Relaxed surfaces of NaAlC2O6 (R-3)

Miller indices refer to the conventional cell with roughly a = 4.5 Å, c = 16.2 Å. A slab's termination, or an adsorbate's site, needn't be the most stable one. Unless it was free, the lattice is the bulk crystal's, which may come from another functional.

A (10-14) slab (4 Al, 8 C, 4 Na and 24 O atoms), relaxed in r2SCAN:
40
Lattice="4.6288 0 0 0 7.4722 0 0 0 25.1873" pbc="T T F"
O 4.31 7.321 7.564
O 0.918 3.584 7.863
C 0.073 0.834 8.19
O 1.368 1.079 8.306
O 3.421 4.106 8.326
Na 2.301 6.344 8.256
C 0.063 4.245 8.541
Al 2.336 2.6 8.615
O 3.892 1.638 8.851
O 0.472 5.101 9.408
O 1.871 2.844 10.358
O 3.121 6.466 10.623
Na 4.591 1.678 11.145
C 2.334 3.767 11.136
Al 0.007 5.479 11.194
O 1.05 7.048 11.176
O 3.6 3.888 11.251
C 2.319 7.162 11.341
O 1.531 4.489 11.809
O 2.778 0.55 12.172
O 4.165 5.792 13.016
O 0.784 1.853 13.378
C 4.625 6.652 13.847
O 3.343 2.454 13.936
Al 2.307 0.864 13.993
Na 2.352 4.664 14.042
O 1.264 6.766 14.011
C 4.61 2.575 14.051
O 3.822 7.349 14.564
O 0.443 3.498 14.829
O 1.842 1.242 15.779
O 3.051 4.705 16.336
C 2.252 2.097 16.646
Al 4.607 3.742 16.572
O 3.522 2.236 16.861
O 0.946 5.263 16.882
Na 0.014 7.471 16.931
C 2.241 5.508 16.997
O 1.397 2.758 17.324
O 2.633 6.493 17.623

A (0001) slab (6 Al, 12 C, 6 Na and 36 O atoms), relaxed in r2SCAN:
60
Lattice="4.6288 0 0 0 8.0173 0 0 0 30.4851" pbc="T T F"
Na 4.617 0.013 7.788
O 1.924 7.879 8.828
O 3.783 1.711 8.874
O 1.243 2.443 8.881
C 4.621 2.701 8.935
O 3.594 6.439 8.927
C 2.329 6.649 8.941
O 4.177 3.882 8.972
O 1.502 5.698 8.958
Al 2.308 1.376 9.988
Al 0.007 5.313 10.046
C 4.618 0.004 11.076
O 3.35 0.2 11.081
O 0.794 1.003 11.078
O 2.779 2.81 11.121
C 2.322 4.008 11.116
O 0.456 6.828 11.122
O 1.057 4.206 11.157
O 3.127 5.004 11.154
Na 0 2.668 12.63
Na 2.314 6.686 12.629
O 1.508 0.338 14.137
O 3.58 1.136 14.137
O 1.853 2.532 14.138
O 3.826 4.346 14.144
O 1.268 5.15 14.145
O 4.166 6.541 14.144
C 2.314 1.336 14.162
C 0.001 5.345 14.167
Al 0 0 15.243
Al 2.314 4.009 15.243
O 0.463 1.477 16.341
C 4.628 2.672 16.318
O 3.361 2.867 16.34
O 0.803 3.671 16.341
O 2.776 5.485 16.347
C 2.315 6.681 16.323
O 1.048 6.881 16.348
O 3.121 7.679 16.348
Na 2.315 1.331 17.856
Na 0 5.35 17.855
O 1.501 3.013 19.331
O 3.572 3.811 19.328
O 4.173 1.189 19.363
C 2.307 4.009 19.369
O 1.85 5.207 19.364
O 3.835 7.014 19.407
O 1.279 7.817 19.404
C 0.011 8.013 19.409
Al 4.622 2.704 20.439
Al 2.321 6.642 20.497
C 2.299 1.368 21.544
O 3.127 2.319 21.527
O 0.452 4.135 21.513
O 1.034 1.579 21.558
C 0.008 5.316 21.55
O 3.386 5.574 21.604
O 0.845 6.306 21.611
O 2.705 0.138 21.657
Na 0.011 8.004 22.698

A (10-17) slab (12 Al, 24 C, 12 Na and 72 O atoms), relaxed in r2SCAN:
120
Lattice="9.2575 0 0 -2.3144 10.7123 0 0 0 26.544" pbc="T T F"
O 5.562 7.914 7.615
Na 6.984 10.426 7.64
O 0.93 7.849 7.655
O -1.203 8.448 7.862
O 3.424 8.455 7.966
C 0.072 8.676 8.085
C 4.667 8.698 8.098
O 4.294 4.238 8.204
O -0.34 4.226 8.253
C 4.691 5.324 8.628
Al 2.338 7.119 8.638
Al 6.962 7.118 8.606
C 0.061 5.319 8.662
O 1.356 5.571 8.736
O 5.988 5.585 8.68
O 0.405 9.761 8.667
O 5.063 9.795 8.665
O 3.89 6.239 9.127
O -0.748 6.252 9.122
Na 2.36 3.525 9.303
Na 6.925 3.526 9.293
O 5.448 0.729 9.541
O 0.833 0.753 9.492
O 3.372 1.429 9.897
O 8.009 1.431 9.869
C 0.015 1.6 10.025
C 4.643 1.583 10.03
O 1.871 7.832 10.239
O 6.492 7.849 10.203
Al 0.035 10.625 10.306
Al 4.613 10.629 10.312
O 0.474 2.623 10.627
O 5.094 2.639 10.612
C 2.337 8.94 10.711
C 6.959 8.951 10.696
O -1.034 9.1 10.77
O 3.601 9.09 10.788
O 6.156 9.834 11.137
O 1.532 9.821 11.154
Na -0.033 6.965 11.343
Na 4.6 6.959 11.337
O 3.116 4.222 11.494
O 7.748 4.225 11.493
O 1.046 4.922 11.885
O 5.677 4.924 11.88
O 1.855 0.656 11.995
O 6.487 0.657 12.01
C 2.313 5.079 12.006
C 6.944 5.081 12.006
Al 0 3.396 12.292
Al 4.631 3.39 12.278
C 2.314 1.703 12.575
C 6.944 1.708 12.582
O 2.775 6.131 12.577
O 7.403 6.132 12.582
O 3.581 1.863 12.703
O 8.212 1.869 12.701
O 1.508 2.556 13.093
O 6.138 2.562 13.098
Na 2.315 10.5 13.276
Na 6.942 10.501 13.268
O 5.434 7.727 13.446
O 0.807 7.732 13.451
O -1.267 8.426 13.841
O 3.36 8.419 13.843
O -0.46 4.158 13.967
O 4.169 4.157 13.962
C 0 8.586 13.969
C 4.627 8.58 13.962
Al 2.314 6.893 14.252
Al 6.941 6.899 14.266
C 0.001 5.21 14.538
C 4.628 5.207 14.538
O 0.459 9.633 14.549
O 5.084 9.631 14.534
O 1.269 5.366 14.659
O 5.895 5.365 14.664
O -0.801 6.066 15.05
O 3.823 6.064 15.051
Na 2.347 3.324 15.201
Na 6.972 3.329 15.207
O 0.783 0.468 15.39
O 5.416 0.454 15.407
O 3.349 1.188 15.774
O 7.971 1.199 15.756
C -0.022 1.349 15.832
C 4.613 1.337 15.848
O 6.478 7.65 15.932
O 1.84 7.665 15.917
Al -0.035 10.376 16.238
Al 4.645 10.372 16.232
O 5.08 2.439 16.341
O 0.444 2.457 16.305
C 2.3 8.688 16.519
C 6.929 8.705 16.514
O -1.057 8.86 16.647
O 3.563 8.858 16.675
O 6.124 9.559 17.003
O 1.482 9.535 17.052
Na -0.046 6.764 17.241
Na 4.647 6.763 17.251
O 3.062 4.036 17.422
O 7.682 4.049 17.416
O 0.958 4.718 17.808
O 1.91 0.528 17.877
O 6.509 0.493 17.879
Al -0.023 3.17 17.906
Al 4.61 3.171 17.938
O 5.584 4.703 17.864
C 2.253 4.969 17.882
C 6.881 4.965 17.916
O 2.655 6.063 18.291
O 7.278 6.051 18.34
C 6.905 1.591 18.446
C 2.243 1.613 18.459
O 8.148 1.834 18.578
O 3.517 1.84 18.682
O 1.385 2.44 18.889
O 6.01 2.375 18.929
Na 2.273 10.575 18.904
